Relaxed structures from a DFT study of the aqueous equilibrium [AuCl3(H2O)] ⇌ [AuCl3(OH)]⁻ + H⁺

They can include metastable forms and fragments. Learned potentials proposed many of the starting structures.

A dissolved species (1 Au, 3 Cl, 2 H and 1 O atoms, singlet), relaxed in B3LYP-D4 in a continuum of water:
7
pbc="F F F"
Au 0.695 0.097 0.1
Cl 0.753 -1.922 1.25
Cl 2.848 0.547 0.677
Cl 0.541 2.093 -1.081
O -1.271 -0.353 -0.491
H -1.743 -0.908 0.161
H -1.822 0.445 -0.615

A dissolved species with 12 outer waters (1 Au, 3 Cl, 26 H and 13 O atoms, singlet), relaxed in B3LYP-D4 in a continuum of water:
43
pbc="F F F"
Au -0.901 1.393 4.491
Cl -2.252 3.163 3.815
Cl -1.081 2.053 6.676
Cl 0.483 -0.375 5.1
O -0.686 0.814 2.527
H -0.667 -0.203 2.426
H -1.444 1.128 1.905
O 0.362 0.928 -2.029
H 0.578 0.87 -2.99
H 1.229 1 -1.546
O -0.624 -1.598 -1.714
H -0.013 -2.072 -1.104
H -0.263 -0.676 -1.766
O 0.992 -2.753 0.253
H 0.413 -2.467 1.001
H 1.04 -3.72 0.313
O -0.801 -1.723 2.066
H -1.106 -2.261 2.813
H -1.564 -1.672 1.417
O -0.146 -2.101 -4.371
H -0.314 -2.032 -3.397
H 0.535 -2.783 -4.464
O -2.632 -1.304 0.18
H -2.001 -1.395 -0.575
H -2.707 -0.337 0.33
O -1.299 2.824 -1.074
H -1.886 3.127 -1.784
H -0.692 2.161 -1.499
O 0.767 0.479 -4.724
H 0.502 -0.474 -4.683
H 1.698 0.471 -4.992
O -2.509 1.429 0.839
H -2.108 1.991 0.112
H -3.253 1.938 1.199
O 3.392 -1.411 0.168
H 3.935 -1.849 -0.505
H 2.556 -1.937 0.204
O 2.642 1.146 -0.594
H 2.31 1.56 0.237
H 2.93 0.24 -0.329
O 1.575 2.322 1.672
H 0.83 1.761 1.967
H 2.181 2.345 2.428

A dissolved species (1 Au, 3 Cl, 1 H and 1 O atoms, charge -1, singlet), relaxed in B3LYP-D4 in a continuum of water:
6
pbc="F F F"
Au 0.193 -0.005 0.319
Cl 0.724 -0.62 2.508
Cl -1.7 -1.364 0.309
Cl 2.063 1.387 0.218
O -0.236 0.544 -1.56
H -1.044 0.057 -1.794

A dissolved species with 12 outer waters (1 Au, 3 Cl, 25 H and 13 O atoms, charge -1, singlet), relaxed in B3LYP-D4 in a continuum of water:
42
pbc="F F F"
Au -0.466 0.561 2.788
Cl -0.041 0.262 5.063
Cl -2.706 -0.009 3.087
Cl 1.749 1.207 2.422
O -0.771 0.831 0.833
H -1.632 0.435 0.562
O -1.299 -2.733 -0.029
H -0.416 -2.36 -0.175
H -1.347 -2.905 0.947
O 2.295 -2.422 -0.404
H 1.774 -1.62 -0.673
H 1.745 -3.182 -0.647
O -2.794 -0.521 -0.516
H -2.348 -1.389 -0.329
H -3.728 -0.642 -0.292
O -0.093 3.208 -0.367
H -0.374 2.395 0.118
H -0.589 3.167 -1.221
O -1.274 0.166 -2.757
H -0.436 0.01 -2.263
H -1.961 -0.051 -2.089
O -1.59 -3.144 2.647
H -0.726 -3.05 3.125
H -2.084 -2.34 2.888
O 2.705 -1.968 2.264
H 2.557 -1.007 2.316
H 2.543 -2.187 1.311
O -1.335 2.935 -2.825
H -0.636 3.207 -3.458
H -1.333 1.946 -2.851
O 2.283 2.227 -1.313
H 2.369 2.528 -2.23
H 1.463 2.672 -0.973
O 0.771 -2.832 3.992
H 0.6 -2.024 4.507
H 1.471 -2.56 3.345
O 0.917 -0.178 -1.043
H 0.352 0.12 -0.285
H 1.505 0.596 -1.213
O 0.688 3.78 -4.578
H 1.562 3.528 -4.241
H 0.629 3.342 -5.442

A dissolved species with 12 outer waters (1 Au, 3 Cl, 25 H and 13 O atoms, charge -1, singlet), relaxed in B3LYP-D4 in a continuum of water:
42
pbc="F F F"
Au -0.017 -1.87 2.593
Cl 1.527 -2.757 4.072
Cl -0.009 -3.812 1.307
Cl -0.133 0.099 3.84
O -1.354 -1.064 1.31
H -1.627 -1.779 0.708
O 3.795 -1.915 0.68
H 3.81 -0.978 0.976
H 3.075 -1.968 0.019
O 3.955 0.719 1.635
H 4.554 1.256 1.095
H 3.083 1.18 1.583
O -2.606 1.392 0.443
H -2.201 0.595 0.839
H -1.997 2.132 0.682
O -3.716 -1.032 2.882
H -3.437 -1.359 3.75
H -2.891 -1.021 2.35
O 0.421 -2.28 -3.671
H 0.279 -3.21 -3.904
H 0.858 -2.3 -2.783
O 1.594 -2.158 -1.171
H 1.202 -1.276 -0.931
H 1.113 -2.788 -0.605
O -1.868 -0.769 -3.712
H -2.594 -1.322 -3.384
H -1.067 -1.351 -3.677
O -1.378 1.351 -2.053
H -1.98 1.303 -1.273
H -1.624 0.61 -2.661
O 0.466 0.168 -0.404
H -0.209 -0.242 0.187
H -0.077 0.632 -1.088
O 1.423 1.842 1.493
H 1.11 1.259 0.752
H 1.026 1.436 2.286
O -0.831 3.5 0.879
H -0.009 3.03 1.135
H -0.691 3.738 -0.067
O -0.55 3.954 -1.876
H -0.806 3.028 -2.097
H 0.38 4.027 -2.138

A dissolved species (1 Au, 3 Cl, 2 H and 1 O atoms, singlet), relaxed in B3LYP-D4 in a continuum of water:
7
pbc="F F F"
Au -0.518 0.249 -0.413
Cl -2.302 1.176 -1.477
Cl 0.601 2.285 -0.403
Cl -1.562 -1.826 -0.367
O 1.152 -0.629 0.51
H 0.906 -1.283 1.194
H 1.723 0.027 0.956

A dissolved species with 12 outer waters (1 Au, 3 Cl, 26 H and 13 O atoms, singlet), relaxed in B3LYP-D4 in a continuum of water:
43
pbc="F F F"
Au -3.037 0.912 1.771
Cl -4.77 1.294 3.225
Cl -3.317 3.024 0.831
Cl -2.706 -1.215 2.666
O -1.491 0.613 0.466
H -1.811 0.079 -0.364
H -0.705 0.096 0.873
O 0.619 -0.552 1.32
H 0.58 -1.518 1.252
H 1.25 -0.244 0.605
O -3.112 -2.913 -0.222
H -2.519 -3.68 -0.26
H -2.999 -2.561 0.68
O -0.804 2.122 -3.215
H -0.349 2.317 -2.36
H -1.757 2.082 -2.97
O 2.363 -0.914 -2.792
H 1.412 -0.823 -3.048
H 2.492 -1.863 -2.643
O 0.331 2.501 -0.721
H 1.083 1.867 -0.656
H -0.389 2.047 -0.242
O 2.25 0.526 -0.476
H 3.103 0.616 0.013
H 2.407 -0.013 -1.29
O -2.309 -0.682 -1.553
H -1.587 -0.803 -2.217
H -2.572 -1.569 -1.201
O -0.293 -0.518 -3.402
H -0.529 -0.835 -4.287
H -0.446 0.469 -3.421
O 3.322 -1.665 5.019
H 2.588 -2.086 5.494
H 3.774 -2.4 4.574
O 4.337 0.833 1.281
H 3.748 0.627 2.052
H 5.004 0.131 1.277
O 2.504 0.336 3.257
H 1.778 -0.024 2.705
H 2.761 -0.395 3.863
O -3.462 1.737 -2.332
H -3.514 2.224 -1.491
H -3.226 0.823 -2.061

A dissolved species with 12 outer waters (1 Au, 3 Cl, 25 H and 13 O atoms, charge -1, singlet), relaxed in B3LYP-D4 in a continuum of water:
42
pbc="F F F"
Au -1.058 2.253 -3.248
Cl -1.246 3.87 -4.91
Cl -2.031 0.66 -4.644
Cl -0.032 3.79 -1.824
O -0.907 0.809 -1.864
H -0.778 1.193 -0.96
O 1.799 -1.152 1.952
H 2.015 -0.366 1.397
H 0.858 -1.012 2.207
O 1.09 -2.656 -0.339
H 1.23 -1.962 -1.023
H 1.42 -2.235 0.487
O -2.765 -4.953 0.774
H -2.319 -4.09 0.589
H -2.413 -5.559 0.105
O -2.877 -0.967 -1.489
H -2.184 -0.284 -1.7
H -3.059 -1.409 -2.332
O -1.568 -2.514 0.346
H -2.044 -1.995 -0.351
H -0.635 -2.604 0.025
O 2.113 1.018 0.221
H 2.01 0.52 -0.622
H 1.196 1.323 0.424
O -1.905 3.902 0.938
H -2.868 3.814 0.868
H -1.614 4.125 0.035
O 3.446 -1.323 4.153
H 3.394 -0.466 4.602
H 2.848 -1.233 3.372
O -0.524 1.503 0.767
H -0.795 0.782 1.381
H -1.056 2.302 0.981
O -0.94 -0.748 2.293
H -1.272 -1.425 1.643
H -1.48 -0.845 3.092
O 3.614 3.273 -0.317
H 4.466 3.141 0.124
H 3.098 2.457 -0.112
O 1.423 -0.484 -2.035
H 0.542 -0.017 -2.086
H 1.81 -0.436 -2.921

A dissolved species with 12 outer waters (1 Au, 3 Cl, 25 H and 13 O atoms, charge -1, singlet), relaxed in B3LYP-D4 in a continuum of water:
42
pbc="F F F"
Au 0.159 2.169 1.817
Cl 1.843 2.686 3.326
Cl -1.102 1.213 3.529
Cl 1.331 3.166 0.065
O -1.314 1.704 0.524
H -1.015 1.985 -0.357
O 0.103 -2.727 -2.56
H -0.831 -2.57 -2.283
H 0.39 -1.883 -2.979
O -1.966 5.194 2.752
H -2.46 4.523 2.223
H -1.046 4.891 2.731
O -2.496 -2.307 -1.7
H -2.444 -1.734 -0.892
H -3.021 -1.8 -2.337
O -3.392 3.303 1.293
H -2.675 2.708 0.956
H -3.791 3.688 0.499
O 4.27 -3.001 -0.658
H 4.351 -3.584 -1.429
H 3.297 -2.829 -0.566
O 1.127 -0.319 -3.524
H 1.575 -0.015 -2.698
H 0.461 0.359 -3.713
O -0.123 -2.254 1.809
H -0.885 -1.772 1.418
H 0.536 -2.277 1.078
O 1.653 -2.249 -0.347
H 1.085 -2.516 -1.116
H 1.84 -1.298 -0.521
O 5.022 -0.399 -1.138
H 5.444 -0.329 -2.008
H 4.842 -1.365 -1.014
O -2.211 -0.851 0.566
H -1.832 0.063 0.494
H -2.959 -0.742 1.193
O -4.071 -0.104 2.515
H -3.364 0.428 2.923
H -4.289 -0.771 3.185
O 2.385 0.292 -1.155
H 2.203 1.152 -0.737
H 3.369 0.174 -1.16
